Relaxed structures: Ibam SiS2(010) on F-43m InP(110)

5 cells of SiS2(010) on 6 of InP(110), with [10-2] along [001]; the film is strained by +0.3% and −4.9% in the plane and +3.0% along its normal. The learned potential PET-MAD placed the film on the substrate, for up to three pairs of terminations. DFT then relaxed up to 6 Å on each side of the interface, with the rest of the substrate held and the rest of the film rigid, and the same atoms of each slab alone.

The interface (66 In, 66 P, 80 S and 40 Si atoms), relaxed in r2SCAN+rVV10:
252
Lattice="0 11.772 0 -12.4861 0 0 0 0 56" pbc="T T F"
P -10.407 4.235 7.353
P -6.245 4.235 7.353
P -2.083 4.235 7.353
P -10.407 10.121 7.353
P -6.245 10.121 7.353
P -2.083 10.121 7.353
In -8.327 5.468 8.014
In -4.165 5.468 8.014
In -0.003 5.468 8.014
In -8.327 11.354 8.014
In -4.165 11.354 8.014
In -0.003 11.354 8.014
In -10.403 2.93 9.573
In -6.24 2.93 9.573
In -2.079 2.93 9.573
In -10.403 8.816 9.573
In -6.24 8.816 9.573
In -2.079 8.816 9.573
P -12.484 1.466 9.673
P -8.322 1.466 9.673
P -4.16 1.466 9.673
P -12.484 7.352 9.673
P -8.322 7.352 9.673
P -4.16 7.352 9.673
P -10.404 4.383 11.707
P -6.242 4.383 11.707
P -2.08 4.383 11.707
P -10.404 10.269 11.707
P -6.242 10.269 11.707
P -2.08 10.269 11.707
In -12.484 5.865 11.767
In -8.322 5.865 11.767
In -4.16 5.865 11.767
In -12.484 11.752 11.767
In -8.322 11.752 11.767
In -4.16 11.752 11.767
P -8.324 1.472 13.813
P -4.162 1.472 13.813
P 0 1.472 13.813
In -10.405 2.943 13.813
In -6.243 2.943 13.813
In -2.081 2.943 13.813
P -8.324 7.358 13.813
P -4.162 7.358 13.813
P 0 7.358 13.813
In -10.405 8.829 13.813
In -6.243 8.829 13.813
In -2.081 8.829 13.813
In -8.324 0 15.894
In -4.162 0 15.894
In 0 0 15.894
P -10.405 4.415 15.894
P -6.243 4.415 15.894
P -2.081 4.415 15.894
In -8.324 5.886 15.894
In -4.162 5.886 15.894
In 0 5.886 15.894
P -10.405 10.3 15.894
P -6.243 10.3 15.894
P -2.081 10.3 15.894
P -8.324 1.472 17.975
P -4.162 1.472 17.975
P 0 1.472 17.975
In -10.405 2.943 17.975
In -6.243 2.943 17.975
In -2.081 2.943 17.975
P -8.324 7.358 17.975
P -4.162 7.358 17.975
P 0 7.358 17.975
In -10.405 8.829 17.975
In -6.243 8.829 17.975
In -2.081 8.829 17.975
In -8.324 0 20.056
In -4.162 0 20.056
In 0 0 20.056
P -10.405 4.415 20.056
P -6.243 4.415 20.056
P -2.081 4.415 20.056
In -8.324 5.886 20.056
In -4.162 5.886 20.056
In 0 5.886 20.056
P -10.405 10.3 20.056
P -6.243 10.3 20.056
P -2.081 10.3 20.056
P -8.324 1.472 22.137
P -4.162 1.472 22.137
P 0 1.472 22.137
In -10.405 2.943 22.137
In -6.243 2.943 22.137
In -2.081 2.943 22.137
P -8.324 7.358 22.137
P -4.162 7.358 22.137
P 0 7.358 22.137
In -10.405 8.829 22.137
In -6.243 8.829 22.137
In -2.081 8.829 22.137
P -10.402 4.396 24.233
P -6.233 4.4 24.235
P -2.072 4.393 24.231
In -12.481 5.878 24.194
In -8.318 5.875 24.204
In -4.148 5.876 24.195
P -10.414 10.276 24.232
P -6.257 10.267 24.238
P -2.102 10.269 24.246
In -0.02 11.743 24.188
In -8.333 11.754 24.187
In -4.18 11.754 24.196
P -8.338 1.498 26.26
P -4.187 1.48 26.28
P -0.028 1.456 26.273
P -8.318 7.337 26.314
P -12.481 7.386 26.277
P -4.145 7.359 26.293
In -10.451 2.932 26.351
In -2.106 2.94 26.357
In -6.264 2.967 26.375
In -10.374 8.837 26.367
In -6.23 8.819 26.372
In -2.07 8.859 26.41
In -0.076 5.484 27.914
In -8.249 11.387 27.916
In -8.414 5.471 28.025
In -4.218 5.468 27.956
In -12.421 11.4 28.006
In -4.119 11.399 27.985
P -10.518 4.199 28.56
P -6.307 4.23 28.605
P -2.132 4.215 28.572
P -10.319 10.143 28.561
P -6.192 10.116 28.568
P -2.032 10.157 28.625
S -9.23 6.059 31.132
S -12.045 1.331 31.194
S -8.639 2.471 31.235
S -4.008 0.308 31.419
S -4.434 3.815 31.481
S -6.077 7.534 31.506
S -11.481 9.629 31.615
S -1.149 5.137 31.81
S -2.338 8.441 31.811
S -7.352 10.886 31.759
Si -8.968 4.281 32.291
Si -10.386 2.002 32.361
Si -7.718 6.666 32.512
Si -4.185 2.056 32.614
Si -11.81 11.482 32.571
Si -5.606 11.55 32.74
Si -2.845 4.346 32.782
Si -6.723 9.129 32.765
Si -0.654 9.184 32.852
Si -1.779 6.778 32.998
S -10.718 3.819 33.397
S -7.352 4.857 33.547
S -10.155 0.387 33.714
S -5.862 1.562 33.835
S -2.466 2.515 33.78
S -8.34 8.239 33.801
S -1.024 11.056 33.779
S -5.125 9.868 33.945
S -3.411 5.951 34.063
S -0.173 7.559 34.138
S -3.416 0.247 36.439
S -0.092 1.516 36.439
S -8.41 2.601 36.439
S -5.086 3.87 36.439
S -0.919 4.956 36.439
S -10.081 6.225 36.439
S -5.913 7.31 36.439
S -2.589 8.579 36.439
S -10.908 9.664 36.439
S -7.584 10.934 36.439
Si -7.997 0.881 37.606
Si -1.754 0.882 37.592
Si -6.748 3.236 37.592
Si -0.505 3.235 37.606
Si -11.743 5.59 37.592
Si -5.5 5.59 37.606
Si -10.494 7.944 37.606
Si -4.251 7.945 37.592
Si -9.246 10.299 37.592
Si -3.002 10.299 37.606
S -9.66 0.247 38.757
S -6.332 1.516 38.755
S -2.169 2.602 38.757
S -11.327 3.87 38.755
S -7.163 4.956 38.757
S -3.835 6.225 38.755
S -12.158 7.311 38.757
S -8.829 8.579 38.755
S -4.666 9.665 38.757
S -1.338 10.933 38.755
S -3.838 0.339 41.327
S -12.156 1.424 41.327
S -8.832 2.693 41.327
S -4.665 3.778 41.327
S -1.341 5.048 41.327
S -9.659 6.133 41.327
S -6.335 7.402 41.327
S -2.167 8.487 41.327
S -11.329 9.756 41.327
S -7.162 10.842 41.327
Si -10.494 2.059 42.48
Si -4.251 2.058 42.494
Si -9.246 4.413 42.494
Si -3.003 4.413 42.48
Si -7.997 6.768 42.48
Si -1.754 6.767 42.494
Si -6.748 9.121 42.494
Si -0.505 9.122 42.48
Si -11.743 11.476 42.494
Si -5.5 11.476 42.48
S -10.078 0.339 43.643
S -5.915 1.425 43.646
S -2.586 2.693 43.643
S -10.909 3.779 43.646
S -7.581 5.047 43.643
S -3.417 6.133 43.646
S -0.089 7.402 43.643
S -8.412 8.488 43.646
S -5.083 9.756 43.643
S -0.92 10.842 43.646
S -3.409 0.244 46.281
S -0.098 1.509 46.281
S -8.403 2.599 46.281
S -5.093 3.863 46.281
S -0.912 4.953 46.281
S -10.087 6.217 46.281
S -5.906 7.308 46.281
S -2.595 8.572 46.281
S -10.901 9.662 46.281
S -7.59 10.926 46.281
Si -7.998 0.876 47.447
Si -1.754 0.876 47.445
Si -6.748 3.23 47.445
Si -0.506 3.231 47.447
Si -11.743 5.585 47.445
Si -5.5 5.585 47.447
Si -10.495 7.939 47.447
Si -4.251 7.939 47.445
Si -9.245 10.293 47.445
Si -3.003 10.294 47.447
S -9.646 0.241 48.619
S -6.346 1.51 48.617
S -2.155 2.595 48.619
S -11.341 3.864 48.617
S -7.149 4.949 48.619
S -3.849 6.219 48.617
S -12.144 7.304 48.619
S -8.844 8.573 48.617
S -4.652 9.658 48.619
S -1.352 10.927 48.617

The strained slab of Ibam SiS2(010) alone (80 S and 40 Si atoms), relaxed in r2SCAN+rVV10:
120
Lattice="0 11.772 0 -12.4861 0 0 0 0 30.24" pbc="T T F"
S -3.864 0.337 6.541
S -12.16 1.422 6.544
S -8.861 2.691 6.541
S -4.665 3.779 6.543
S -1.364 5.044 6.544
S -9.657 6.134 6.543
S -6.357 7.399 6.547
S -2.163 8.486 6.542
S -11.349 9.755 6.549
S -7.163 10.838 6.545
Si -10.511 2.06 7.714
Si -4.264 2.058 7.715
Si -9.26 4.412 7.715
Si -3.015 4.412 7.715
Si -8.008 6.765 7.717
Si -1.764 6.766 7.716
Si -6.759 9.119 7.72
Si -0.516 9.121 7.717
Si -11.755 11.476 7.719
Si -5.513 11.476 7.714
S -10.101 0.34 8.881
S -5.919 1.427 8.88
S -2.609 2.689 8.88
S -10.915 3.783 8.881
S -7.603 5.041 8.88
S -3.418 6.135 8.881
S -0.108 7.397 8.88
S -8.413 8.485 8.886
S -5.103 9.755 8.88
S -0.923 10.843 8.883
S -3.427 0.252 11.519
S -0.102 1.521 11.519
S -8.421 2.606 11.519
S -5.097 3.875 11.519
S -0.929 4.961 11.519
S -10.091 6.23 11.519
S -5.924 7.315 11.519
S -2.6 8.584 11.519
S -10.918 9.669 11.519
S -7.594 10.938 11.519
Si -8.008 0.886 12.685
Si -1.765 0.887 12.671
Si -6.759 3.241 12.671
Si -0.516 3.24 12.685
Si -11.754 5.596 12.671
Si -5.51 5.595 12.685
Si -10.505 7.949 12.685
Si -4.262 7.95 12.671
Si -9.256 10.304 12.671
Si -3.013 10.304 12.685
S -9.671 0.252 13.837
S -6.343 1.521 13.834
S -2.179 2.607 13.837
S -11.337 3.875 13.834
S -7.174 4.961 13.837
S -3.845 6.229 13.834
S -12.168 7.316 13.837
S -8.84 8.584 13.834
S -4.676 9.67 13.837
S -1.348 10.938 13.834
S -3.848 0.344 16.407
S -12.167 1.429 16.407
S -8.843 2.698 16.407
S -4.675 3.783 16.407
S -1.351 5.053 16.407
S -9.67 6.138 16.407
S -6.345 7.407 16.407
S -2.178 8.492 16.407
S -11.34 9.761 16.407
S -7.172 10.847 16.407
Si -10.505 2.064 17.559
Si -4.262 2.063 17.573
Si -9.256 4.418 17.573
Si -3.013 4.418 17.559
Si -8.008 6.773 17.559
Si -1.764 6.772 17.573
Si -6.759 9.126 17.573
Si -0.516 9.127 17.559
Si -11.753 11.481 17.573
Si -5.511 11.482 17.559
S -10.089 0.344 18.723
S -5.925 1.429 18.725
S -2.597 2.698 18.723
S -10.919 3.784 18.725
S -7.591 5.052 18.723
S -3.428 6.138 18.725
S -0.1 7.407 18.723
S -8.422 8.493 18.725
S -5.094 9.761 18.723
S -0.931 10.847 18.725
S -3.42 0.25 21.36
S -0.109 1.514 21.361
S -8.414 2.604 21.36
S -5.103 3.868 21.361
S -0.922 4.958 21.36
S -10.098 6.222 21.361
S -5.917 7.313 21.36
S -2.606 8.577 21.361
S -10.911 9.667 21.36
S -7.601 10.931 21.361
Si -8.008 0.881 22.527
Si -1.764 0.881 22.524
Si -6.759 3.235 22.524
Si -0.517 3.236 22.527
Si -11.753 5.59 22.524
Si -5.511 5.59 22.527
Si -10.506 7.944 22.527
Si -4.262 7.944 22.524
Si -9.256 10.299 22.524
Si -3.014 10.299 22.527
S -9.657 0.246 23.699
S -6.357 1.515 23.697
S -2.166 2.6 23.699
S -11.351 3.869 23.697
S -7.16 4.954 23.699
S -3.86 6.224 23.697
S -12.154 7.309 23.699
S -8.854 8.578 23.697
S -4.663 9.663 23.699
S -1.363 10.932 23.697
